Relaxed point defects in CaPr2Te4 (P2/m)

Each is one defect in a periodic cell, named by the atoms that it adds and removes. Nearby atoms may have rearranged, and its site needn't be the most stable one. Unless it was free, the lattice is the bulk crystal's, which may come from another functional.

Ca in place of one Te atom (Ca9Pr16Te31, charge +4), relaxed in r2SCAN+rVV10:
56
Lattice="5.3032 -9.055 7.3126 5.3032 9.055 7.3126 -4.9153 0 14.6113" pbc="T T T"
Te 3.843 -2.211 5.426
Te 3.891 2.16 5.412
Ca 5.234 -4.502 7.226
Ca 1.47 2.308 7.374
Te 2.633 -4.382 8.989
Te -1.109 -2.236 9.041
Te 2.708 -0.008 9.09
Te -1.139 2.193 9.073
Te 2.715 4.447 9.103
Pr 3.864 -6.604 10.632
Pr 3.982 6.575 10.828
Pr 4.051 -2.269 10.942
Pr 7.914 -0.048 10.961
Pr 4.115 2.185 11.042
Pr 0.117 -0.06 11.057
Te 5.34 -4.704 12.712
Te 5.366 4.551 12.746
Te 9.158 -2.354 12.822
Te 1.469 -2.299 12.824
Te 5.39 -0.096 12.788
Te -2.431 -0.037 12.783
Te 1.463 2.212 12.837
Te 1.518 6.754 12.809
Te 9.137 2.236 12.854
Ca 2.786 -4.548 14.604
Ca 2.932 -0.056 14.593
Ca 10.541 -0.058 14.572
Ca 2.852 4.483 14.618
Te 0.412 -0.035 16.327
Te 0.295 -4.574 16.429
Te 4.264 -2.35 16.398
Te 4.284 2.233 16.371
Te 0.306 4.46 16.413
Te 8.102 -0.091 16.511
Pr -2.051 -0.066 17.921
Pr 1.716 2.242 18.218
Pr 1.499 -6.832 18.316
Pr 1.645 -2.329 18.252
Pr 5.474 -0.045 18.271
Pr 5.424 4.545 18.265
Pr 1.564 6.747 18.264
Pr 5.402 -4.575 18.392
Te 2.891 -4.588 20.123
Te 2.93 -0.039 20.069
Te 6.84 2.224 20.078
Te 2.925 4.49 20.088
Ca 0.42 -0.055 21.87
Ca 0.424 4.469 21.854
Ca 7.883 -0.052 22.022
Te 1.687 -6.847 23.68
Te 1.717 -2.302 23.673
Te 1.721 2.216 23.683
Te 1.7 6.754 23.687
Te 5.511 -0.028 23.776
Pr 3.052 -4.549 25.441
Pr 3.036 4.482 25.521

Ca in place of one Te atom (Ca9Pr16Te31, charge +3, atomic moments summing to 0.2 μB), loosely relaxed in r2SCAN+rVV10:
56
Lattice="5.3032 -9.055 7.3126 5.3032 9.055 7.3126 -4.9153 0 14.6113" pbc="T T T"
Pr 2.59 -0.053 3.823
Te 0.023 0.031 5.507
Te 3.889 -2.258 5.572
Te 3.875 2.263 5.573
Ca 5.186 -4.469 7.326
Ca 5.303 -0.004 7.358
Ca 5.303 4.53 7.357
Te 2.749 0.003 9.149
Te 2.746 4.52 9.148
Te 2.739 -4.569 9.177
Pr 0.199 -0.029 10.885
Pr 4.033 -2.275 10.995
Pr 7.902 0.01 10.993
Pr 4.103 2.263 10.953
Pr 7.902 4.517 10.992
Pr 4.034 6.794 10.993
Pr 3.922 -6.792 11.075
Pr 7.893 -4.477 11.133
Te 5.33 -4.565 12.821
Te 1.4 -2.25 12.846
Te -2.413 0.024 12.848
Te 5.353 -0.003 12.806
Te 1.445 2.259 12.828
Te 5.357 4.525 12.807
Te 9.189 -2.273 12.882
Te 9.206 2.264 12.896
Ca 2.768 -4.52 14.642
Ca 10.489 -0.061 14.637
Ca 2.841 -0.022 14.625
Ca -1.076 2.261 14.643
Ca 2.843 4.54 14.624
Te 4.177 -6.793 16.413
Te 4.174 -2.268 16.409
Te -3.546 -2.21 16.434
Te 4.162 2.259 16.421
Te 4.169 6.791 16.403
Te 0.256 -4.494 16.484
Te 0.206 0.021 16.472
Te 8.044 0.038 16.489
Te 0.205 4.501 16.472
Pr 1.536 -6.79 18.234
Pr 5.503 -4.506 18.201
Pr 1.587 -2.27 18.289
Pr 5.444 -0.014 18.279
Pr 5.443 4.536 18.276
Pr 1.586 6.793 18.288
Pr 1.605 2.263 18.36
Te 2.892 -0.033 20.109
Te 2.895 4.558 20.108
Te 2.891 -4.556 20.167
Te 6.706 -2.284 20.16
Te 6.671 2.262 20.187
Ca 8.07 -0.012 21.953
Te 1.754 -2.318 23.748
Te 1.784 2.264 23.707
Te 5.561 -0.032 23.798

Pr in place of one Te atom (Ca8Pr17Te31, charge +3, atomic moments summing to 0.6 μB), relaxed in r2SCAN+rVV10:
56
Lattice="5.3032 -9.055 7.3126 5.3032 9.055 7.3126 -4.9153 0 14.6113" pbc="T T T"
Te 3.833 -2.235 5.472
Ca 5.233 -4.532 7.249
Pr 1.402 2.237 7.284
Te -1.073 -2.257 9.04
Te 2.728 -4.538 9.102
Te 2.695 -0.038 9.063
Te -1.167 2.188 9.099
Te 2.703 4.453 9.059
Pr 3.996 -6.759 10.831
Pr 3.988 6.639 10.844
Pr 4.049 -2.299 10.936
Pr 7.932 -0.046 10.942
Pr 4.107 2.205 11.014
Pr 0.108 -0.072 11.071
Te 5.359 4.549 12.737
Te 5.394 -4.585 12.772
Te 1.462 -2.306 12.831
Te 9.175 -2.339 12.806
Te 5.367 -0.078 12.764
Te -2.43 -0.032 12.789
Te 1.458 2.221 12.823
Te 9.126 2.238 12.845
Te 1.488 6.754 12.814
Ca 2.76 -4.552 14.61
Ca 2.876 -0.049 14.603
Ca 10.541 -0.042 14.575
Ca 2.859 4.494 14.598
Te -3.579 2.229 16.347
Te 4.283 2.228 16.336
Te 0.272 -4.578 16.425
Te 4.235 -2.341 16.388
Te 0.322 -0.033 16.363
Te 0.316 4.478 16.383
Te 8.077 -0.058 16.473
Pr -2.171 -0.052 18.037
Pr 1.599 -2.306 18.241
Pr 1.697 2.23 18.182
Pr 1.588 6.757 18.241
Pr 1.508 -6.826 18.315
Pr 5.472 -0.046 18.255
Pr 5.466 4.506 18.251
Pr 5.41 -4.571 18.356
Te -0.972 2.214 20.028
Te 2.878 -4.556 20.11
Te 2.927 -0.03 20.056
Te 6.792 2.212 20.111
Te 2.932 4.489 20.052
Ca 0.437 -0.052 21.859
Ca 0.444 4.495 21.856
Ca 7.973 -0.065 21.967
Te 1.719 -2.292 23.654
Te 1.731 2.222 23.674
Te 1.721 6.767 23.659
Te 5.542 -0.024 23.755
Pr 3.078 -4.53 25.409
Pr 3.017 4.501 25.525

Pr in place of one Te atom (Ca8Pr17Te31, charge +5), relaxed in r2SCAN+rVV10:
56
Lattice="5.3032 -9.055 7.3126 5.3032 9.055 7.3126 -4.9153 0 14.6113" pbc="T T T"
Te 3.832 -2.196 5.432
Te 3.905 2.161 5.402
Ca 5.22 -4.489 7.227
Pr 1.479 2.346 7.388
Te 2.622 -4.365 8.966
Te -1.102 -2.218 9.042
Te 2.698 -0.001 9.069
Te -1.155 2.198 9.087
Te 2.714 4.468 9.104
Pr 3.837 -6.614 10.58
Pr 4 6.607 10.838
Pr 4.045 -2.271 10.928
Pr 7.914 -0.058 10.981
Pr 0.101 -0.061 11.088
Pr 4.131 2.194 11.074
Te 5.339 -4.721 12.708
Te 5.371 4.566 12.75
Te 9.16 -2.38 12.828
Te 1.467 -2.303 12.817
Te 5.383 -0.111 12.787
Te -2.426 -0.037 12.807
Te 1.464 2.214 12.843
Te 1.516 6.759 12.805
Te 9.115 2.239 12.872
Ca 2.748 -4.544 14.61
Ca 2.934 -0.069 14.592
Ca 10.539 -0.065 14.567
Ca 2.865 4.495 14.615
Te 0.42 -0.041 16.309
Te 4.307 2.231 16.344
Te 0.285 -4.587 16.44
Te 4.261 -2.371 16.399
Te -3.614 2.203 16.367
Te 0.321 4.464 16.397
Te 8.082 -0.109 16.469
Pr -2.036 -0.078 17.889
Pr 1.738 2.231 18.183
Pr 5.43 4.546 18.248
Pr 1.475 -6.838 18.344
Pr 1.634 -2.325 18.252
Pr 5.47 -0.05 18.255
Pr 1.572 6.746 18.27
Pr 5.384 -4.563 18.438
Te 2.88 -4.587 20.145
Te 2.944 -0.037 20.065
Te 6.851 2.216 20.068
Te 2.942 4.47 20.077
Ca 0.458 -0.058 21.861
Ca 0.472 4.465 21.851
Ca 7.844 -0.062 22.028
Te 1.721 -2.298 23.671
Te 1.722 2.21 23.697
Te 1.708 6.749 23.672
Te 5.496 -0.029 23.8
Pr 3.078 -4.541 25.4
Pr 3.034 4.486 25.526

Pr in place of one Te atom (Ca8Pr17Te31, charge +4, atomic moments summing to 0.3 μB), relaxed in r2SCAN+rVV10:
56
Lattice="5.3032 -9.055 7.3126 5.3032 9.055 7.3126 -4.9153 0 14.6113" pbc="T T T"
Te 3.829 -2.23 5.466
Ca 5.221 -4.53 7.252
Pr 1.425 2.249 7.303
Te -1.075 -2.25 9.041
Te 2.714 -4.511 9.088
Te 2.702 -0.027 9.067
Te -1.158 2.202 9.093
Te 2.694 4.459 9.072
Pr 3.977 -6.748 10.79
Pr 4.054 -2.299 10.939
Pr 7.926 -0.049 10.939
Pr 4.007 6.653 10.857
Pr 4.11 2.207 11.036
Pr 0.105 -0.073 11.073
Te 5.362 4.553 12.739
Te 5.387 -4.611 12.77
Te 1.463 -2.303 12.821
Te 9.175 -2.347 12.804
Te 5.373 -0.083 12.766
Te -2.429 -0.028 12.787
Te 1.452 2.215 12.828
Te 9.116 2.233 12.848
Te 1.492 6.755 12.804
Ca 2.751 -4.543 14.614
Ca 2.888 -0.057 14.601
Ca 10.54 -0.045 14.573
Ca 2.861 4.493 14.601
Te -3.577 2.223 16.346
Te 4.293 2.23 16.336
Te 0.269 -4.574 16.427
Te 4.237 -2.349 16.393
Te 0.333 -0.022 16.354
Te 0.316 4.475 16.382
Te 8.075 -0.071 16.467
Pr -2.149 -0.063 18.012
Pr 1.599 -2.303 18.243
Pr 1.717 2.23 18.173
Pr 1.585 6.757 18.239
Pr 1.478 -6.832 18.317
Pr 5.472 -0.042 18.25
Pr 5.464 4.511 18.252
Pr 5.39 -4.554 18.402
Te -0.977 2.2 20.029
Te 2.868 -4.571 20.115
Te 2.931 -0.031 20.053
Te 6.806 2.216 20.107
Te 2.929 4.485 20.055
Ca 0.456 4.495 21.849
Ca 0.449 -0.061 21.858
Ca 7.962 -0.067 21.967
Te 1.722 -2.299 23.661
Te 5.539 -0.021 23.747
Te 1.72 2.221 23.677
Te 1.712 6.76 23.67
Pr 3.08 -4.531 25.404
Pr 3.02 4.493 25.525

Pr in place of one Ca atom (Ca15Pr33Te64, charge +1), relaxed in r2SCAN+rVV10:
112
Lattice="4.9153 9.055 -14.6113 -4.9153 9.055 14.6113 15.5217 9.055 0.0139" pbc="T T T"
Pr 4.917 9.054 -14.609
Te 6.305 11.313 -12.833
Te 10.126 13.578 -12.777
Te 17.901 18.108 -12.764
Pr 7.587 9.055 -10.908
Pr 3.687 11.339 -10.917
Pr 11.454 11.32 -10.945
Te 5.003 9.056 -9.121
Te 8.828 11.327 -9.07
Te 12.766 13.588 -9.123
Te 16.588 15.85 -9.065
Te 8.834 15.851 -9.072
Te 16.588 20.371 -9.066
Ca 2.458 4.528 -7.303
Ca 2.454 9.055 -7.295
Ca 10.219 9.055 -7.297
Ca 10.22 13.589 -7.297
Ca 10.22 18.11 -7.297
Te 3.844 6.79 -5.527
Te 7.674 9.055 -5.474
Te 3.844 11.32 -5.528
Te 11.611 11.327 -5.523
Te 7.674 13.588 -5.47
Te 15.42 13.588 -5.467
Te 11.605 15.852 -5.52
Te 7.68 18.11 -5.474
Te 15.428 18.11 -5.463
Te 15.42 22.631 -5.468
Pr 1.23 6.798 -3.651
Pr 5.11 9.055 -3.65
Pr 1.23 11.312 -3.651
Pr 16.75 11.339 -3.678
Pr 12.854 22.614 -3.65
Pr 5.111 4.532 -3.648
Pr 8.984 6.791 -3.648
Pr 8.984 11.319 -3.648
Pr 5.112 13.578 -3.648
Pr 12.854 13.606 -3.649
Pr 8.99 15.845 -3.635
Pr 12.87 18.111 -3.633
Pr 8.99 20.376 -3.636
Te 2.535 4.516 -1.833
Te 6.372 6.791 -1.769
Te 2.546 9.056 -1.824
Te 10.319 9.055 -1.828
Te 6.372 11.319 -1.769
Te 14.133 11.312 -1.761
Te 2.535 13.595 -1.833
Te 10.311 13.579 -1.816
Te 14.131 15.843 -1.76
Te 6.364 15.852 -1.769
Te 10.306 18.111 -1.815
Te 6.364 20.369 -1.769
Te 14.131 20.378 -1.76
Ca 7.761 4.527 0.009
Ca 0.001 4.551 0.002
Ca 0.001 9.055 0.002
Ca 7.765 9.055 0.004
Ca 0.002 13.559 0.002
Ca 7.761 13.583 0.009
Ca 7.758 18.11 0.013
Te 1.392 6.788 1.779
Te 9.158 6.796 1.787
Te 5.218 9.055 1.833
Te 1.393 11.321 1.779
Te 9.158 11.314 1.787
Te 5.21 13.587 1.835
Te 12.987 13.571 1.849
Te 9.15 15.847 1.786
Te 1.39 15.852 1.779
Te 5.204 18.11 1.845
Te 12.977 18.11 1.842
Te 9.15 20.374 1.787
Te 12.989 22.649 1.85
Pr 2.668 4.551 3.668
Pr -1.229 6.798 3.655
Pr 6.533 6.789 3.654
Pr 2.654 9.055 3.652
Pr 10.383 9.055 3.686
Pr -1.228 11.312 3.656
Pr 6.533 11.321 3.654
Pr 2.668 13.559 3.669
Pr 10.411 13.587 3.664
Pr -1.226 15.825 3.697
Pr 6.538 15.847 3.666
Pr 10.413 18.11 3.668
Pr 10.412 22.633 3.664
Te 0.101 4.533 5.485
Te 0.095 9.054 5.481
Te 7.843 9.055 5.491
Te 3.919 11.314 5.54
Te 0.102 13.576 5.488
Te 7.849 13.578 5.488
Te 3.912 15.839 5.541
Te 11.678 15.844 5.545
Te 7.85 18.111 5.492
Te 11.678 20.376 5.545
Ca -2.457 4.527 7.307
Ca -2.454 9.055 7.298
Ca 5.304 13.576 7.315
Te -1.065 6.794 9.082
Te -1.065 11.315 9.083
Te 6.689 11.313 9.09
Te 2.758 13.577 9.141
Te 6.695 15.838 9.088
Te 10.52 18.11 9.139
Pr 0.224 9.055 10.942
Pr 11.835 15.826 10.932
Pr 7.935 18.11 10.927
Te -2.379 9.055 12.781
Te 5.396 13.587 12.795
Te 9.218 15.852 12.85

Ca in place of one Pr atom (Ca17Pr31Te64, charge -1), relaxed in r2SCAN+rVV10:
112
Lattice="4.9153 9.055 -14.6113 -4.9153 9.055 14.6113 15.5217 9.055 0.0139" pbc="T T T"
Ca 4.936 9.056 -14.579
Ca 12.676 13.578 -14.595
Te 17.887 18.109 -12.771
Ca 7.566 9.056 -10.954
Pr 7.566 13.533 -10.955
Pr 11.442 15.837 -10.951
Pr 3.721 6.817 -10.945
Pr 3.72 11.294 -10.947
Pr 15.328 13.582 -10.947
Pr 15.335 18.11 -10.944
Te 4.996 9.056 -9.124
Te 8.836 11.321 -9.074
Te 12.763 13.579 -9.136
Te 16.588 15.846 -9.069
Ca 2.475 9.056 -7.326
Ca 10.196 9.055 -7.328
Ca 10.212 13.568 -7.322
Ca 17.979 13.587 -7.299
Te 3.845 6.789 -5.52
Te 7.662 9.055 -5.465
Te 3.845 11.322 -5.52
Te 11.608 11.317 -5.519
Te 7.671 13.585 -5.468
Te 15.434 13.582 -5.465
Te 11.607 15.846 -5.524
Te 7.676 18.11 -5.475
Te 15.435 18.111 -5.466
Te 15.434 22.639 -5.465
Pr 8.989 11.32 -3.65
Pr 1.229 2.265 -3.647
Pr 5.109 4.528 -3.648
Pr 8.989 6.791 -3.65
Pr 5.103 9.056 -3.645
Pr 12.87 9.055 -3.642
Pr 5.108 13.583 -3.648
Pr 12.87 13.583 -3.642
Pr 1.229 15.846 -3.646
Pr 8.992 15.847 -3.647
Pr 16.747 15.848 -3.637
Pr 12.87 18.111 -3.641
Pr 16.747 20.375 -3.636
Te 2.546 4.531 -1.829
Te 6.373 6.791 -1.769
Te 2.54 9.056 -1.822
Te 10.302 9.056 -1.82
Te 6.373 11.32 -1.769
Te 14.132 11.317 -1.765
Te 2.546 13.581 -1.828
Te 10.305 13.583 -1.819
Te 6.373 15.843 -1.777
Te 14.133 15.846 -1.759
Te 10.304 18.111 -1.817
Te 14.133 20.376 -1.758
Ca 0.005 4.513 0.024
Ca 0 9.055 0.016
Ca 7.759 9.055 0.014
Ca 0.005 13.599 0.026
Ca 7.761 13.587 0.016
Ca 7.742 18.11 0.029
Te 1.382 2.266 1.776
Te 5.214 4.532 1.825
Te 1.389 6.791 1.783
Te 9.148 6.793 1.783
Te 5.216 9.055 1.832
Te 1.389 11.319 1.783
Te 9.148 11.317 1.783
Te 5.215 13.577 1.825
Te 1.382 15.844 1.778
Te 9.151 15.846 1.786
Te 5.22 18.111 1.828
Te 12.978 18.112 1.85
Te 9.151 20.374 1.786
Te 12.975 13.578 1.851
Te 12.976 22.641 1.854
Pr 6.497 15.872 3.648
Pr 6.498 20.348 3.649
Pr -1.225 6.783 3.651
Pr 2.651 9.055 3.657
Pr -1.224 11.328 3.654
Pr 6.528 11.327 3.661
Pr 2.651 13.632 3.657
Pr 10.412 13.583 3.664
Pr 10.404 18.11 3.662
Te 0.086 4.534 5.487
Te 3.913 6.791 5.53
Te 0.086 9.054 5.482
Te 7.844 9.054 5.478
Te 3.913 11.319 5.53
Te 11.673 11.32 5.541
Te 0.088 13.578 5.489
Te 7.848 13.587 5.475
Te 3.92 15.845 5.537
Te 11.677 15.848 5.544
Te 7.85 18.11 5.49
Te 11.677 20.372 5.545
Ca -2.456 9.055 7.3
Ca 5.302 9.055 7.299
Ca 5.297 13.598 7.288
Ca 13.064 13.579 7.312
Te -1.07 6.791 9.084
Te -1.07 11.319 9.084
Te 6.691 11.32 9.086
Te 2.757 13.58 9.143
Te 6.692 15.849 9.093
Te 10.523 18.11 9.149
Pr 0.198 9.055 10.961
Pr 4.077 11.318 10.964
Pr 7.954 13.583 10.97
Te -2.362 9.056 12.78
Te 1.457 11.322 12.834
Te 5.39 13.584 12.793
Te 9.216 15.849 12.847
